Relaxed crystal structures

LiTi3O6 (Cm), relaxed in r2SCAN:
{"group": "Cm", "cell": {"a": 14.092, "b": 2.94, "c": 4.949, "beta": 92.04}, "sites": [["Li", "2a", 0, 0, 0], ["Ti", "2a", 0.1292, 0, 0.4202], ["Ti", "2a", 0.4342, 0, 0.4614], ["Ti", "2a", 0.7788, 0, 0.9356], ["O", "2a", 0.011, 0, 0.6328], ["O", "2a", 0.2152, 0, 0.1247], ["O", "2a", 0.3518, 0, 0.7573], ["O", "2a", 0.5517, 0, 0.2268], ["O", "2a", 0.6871, 0, 0.6295], ["O", "2a", 0.8829, 0, 0.234]]}

TlNi3O6 (C2/m), relaxed in r2SCAN:
{"group": "C2/m", "cell": {"a": 4.947, "b": 8.664, "c": 5.661, "beta": 105.43}, "sites": [["Tl", "2a", 0, 0, 0], ["Ni", "2d", 0, 0.5, 0.5], ["Ni", "4h", 0, 0.1651, 0.5], ["O", "4i", 0.2097, 0, 0.703], ["O", "8j", 0.2296, 0.3425, 0.6752]]}

TlNi3O6 (Cmcm), relaxed in r2SCAN:
{"group": "Cmcm", "cell": {"a": 8.505, "b": 4.814, "c": 12.843}, "sites": [["Tl", "4c", 0, 0.6878, 0.25], ["Ni", "4a", 0, 0, 0], ["Ni", "8e", 0.3324, 0, 0], ["O", "8f", 0, 0.3306, 0.0729], ["O", "16h", 0.3251, 0.328, 0.0766]]}

Mn3O5(OH) (Cm), relaxed in r2SCAN:
{"group": "Cm", "cell": {"a": 14.242, "b": 2.856, "c": 4.507, "beta": 93.85}, "sites": [["Mn", "2a", 0, 0, 0], ["Mn", "2a", 0.3063, 0, 0.0492], ["Mn", "2a", 0.6524, 0, 0.51], ["O", "2a", 0.0984, 0, 0.6968], ["O", "2a", 0.2134, 0, 0.3169], ["O", "2a", 0.4201, 0, 0.8372], ["O", "2a", 0.5568, 0, 0.2166], ["O", "2a", 0.7583, 0, 0.8208], ["O", "2a", 0.8693, 0, 0.2763], ["H", "2a", 0.8615, 0, 0.4901]]}

LiTi3O6 (C2/m), relaxed in r2SCAN:
{"group": "I2/m", "cell": {"a": 12.048, "b": 3.786, "c": 9.089, "beta": 89.6}, "sites": [["Li", "4i", 0.082, 0, 0.1587], ["Ti", "4i", 0.0802, 0, 0.6083], ["Ti", "4i", 0.4034, 0, 0.6235], ["Ti", "4i", 0.7577, 0, 0.6139], ["O", "4i", 0.0781, 0, 0.8439], ["O", "4i", 0.4162, 0, 0.8445], ["O", "4i", 0.7564, 0, 0.8434], ["O", "4i", 0.0842, 0, 0.3882], ["O", "4i", 0.4158, 0, 0.4109], ["O", "4i", 0.7501, 0, 0.4014]]}
